Relaxed structures from a DFT study of gaseous TiF4(NHMe2); name: (dimethylamine)tetrafluorotitanium

They can include metastable forms and fragments. An ion may have rearranged or come apart. Learned potentials proposed many of the starting structures.

The cation of TiF4(NHMe2) (2 C, 4 F, 7 H, 1 N and 1 Ti atoms, charge +1, doublet), relaxed in ωB97X-D3(BJ):
15
pbc="F F F"
Ti 2.796 -0.889 1.791
F 2.629 -2.592 2.036
F 1.376 -0.342 0.821
F 4.234 -0.527 0.906
F 2.772 -0.042 3.297
C -1.203 1.686 -0.945
N -0.927 0.322 -0.606
C -1.788 -0.767 -0.962
H -2.223 1.793 -1.335
H -0.471 2.008 -1.713
H -1.039 2.323 -0.059
H -0.065 0.118 -0.078
H -2.072 -0.678 -2.025
H -1.298 -1.727 -0.757
H -2.72 -0.685 -0.369

The anion of TiF4(NHMe2) (2 C, 4 F, 7 H, 1 N and 1 Ti atoms, charge -1, doublet), relaxed in ωB97X-D3(BJ):
15
pbc="F F F"
Ti 1.733 -0.354 0.622
F 3.542 -0.273 1.182
F 0.879 -1.089 2.149
F 1.647 1.458 0.111
F 1.735 -1.757 -0.662
C -1.303 0.612 0.761
N -0.513 -0.271 -0.086
C -0.62 0.029 -1.507
H -0.906 1.634 0.663
H -2.38 0.619 0.491
H -1.187 0.294 1.807
H -0.743 -1.241 0.094
H -0.201 1.032 -1.683
H -0.016 -0.7 -2.066
H -1.667 0.008 -1.875

The neutral form of TiF3(NHMe2) (2 C, 3 F, 7 H, 1 N and 1 Ti atoms, doublet), relaxed in ωB97X-D3(BJ):
14
pbc="F F F"
Ti -0.806 -1.546 0.714
F -2.526 -1.397 0.162
F -0.429 -0.678 2.306
F 0.421 -2.836 0.353
C 1.456 0.154 -0.209
N 0.022 0.016 -0.536
C -0.733 1.262 -0.287
H 1.917 0.983 -0.772
H 1.55 0.351 0.868
H 1.974 -0.787 -0.44
H -0.066 -0.228 -1.52
H -1.783 1.113 -0.572
H -0.309 2.107 -0.854
H -0.688 1.486 0.788

The cation of TiF3(NHMe2) (2 C, 3 F, 7 H, 1 N and 1 Ti atoms, charge +1, singlet), relaxed in ωB97X-D3(BJ):
14
pbc="F F F"
Ti -0.748 -1.456 0.705
F -2.383 -1.575 0.187
F -0.523 -0.812 2.287
F 0.221 -2.826 0.325
C 1.487 0.174 -0.202
N 0.027 0.024 -0.494
C -0.744 1.288 -0.278
H 1.909 0.974 -0.827
H 1.614 0.44 0.857
H 2.004 -0.771 -0.416
H -0.077 -0.252 -1.473
H -1.799 1.124 -0.537
H -0.33 2.086 -0.91
H -0.658 1.583 0.778

The anion of TiF3(NHMe2) (2 C, 3 F, 7 H, 1 N and 1 Ti atoms, charge -1, singlet), relaxed in ωB97X-D3(BJ):
14
pbc="F F F"
Ti -1.207 -1.518 0.547
F -2.443 -2.786 1.166
F -1.26 -0.156 1.867
F -0.29 -2.451 -0.847
C 1.459 0.05 0.172
N 0.155 0.13 -0.474
C -0.378 1.483 -0.525
H 2.215 0.709 -0.306
H 1.35 0.345 1.228
H 1.812 -0.991 0.139
H 0.189 -0.304 -1.389
H -1.328 1.478 -1.08
H 0.322 2.202 -1.001
H -0.595 1.81 0.503
